Relaxed crystal structures

GaPO4 (P21/c), relaxed in r2SCAN:
{"group": "P2_1/n", "cell": {"a": 5.392, "b": 7.343, "c": 7.952, "beta": 95.41}, "sites": [["Ga", "4e", 0.3936, 0.8087, 0.062], ["P", "4e", 0.5838, 0.4551, 0.2698], ["O", "4e", 0.483, 0.6458, 0.24], ["O", "4e", 0.8434, 0.477, 0.3801], ["O", "4e", 0.6271, 0.361, 0.1063], ["O", "4e", 0.4219, 0.3427, 0.3769]]}

GaPO4 (Imma), relaxed in r2SCAN:
{"group": "Imma", "cell": {"a": 10.405, "b": 12.94, "c": 6.242}, "sites": [["Ga", "4b", 0.5, 0.5, 0], ["Ga", "8g", 0.25, 0.3649, 0.25], ["P", "4e", 0.5, 0.25, 0.0851], ["P", "8g", 0.25, 0.573, 0.25], ["O", "8i", 0.3765, 0.25, 0.2316], ["O", "16j", 0.3624, 0.4912, 0.2163], ["O", "16j", 0.225, 0.6369, 0.0536], ["O", "8h", 0.5, 0.3497, 0.9599]]}

GaPO4 (Pnma), relaxed in r2SCAN:
{"group": "Pnma", "cell": {"a": 9.622, "b": 5.705, "c": 4.704}, "sites": [["Ga", "4c", 0.2753, 0.25, 0.9383], ["P", "4c", 0.0909, 0.25, 0.394], ["O", "4c", 0.1151, 0.25, 0.7117], ["O", "4c", 0.4362, 0.25, 0.1674], ["O", "8d", 0.1667, 0.0419, 0.2412]]}
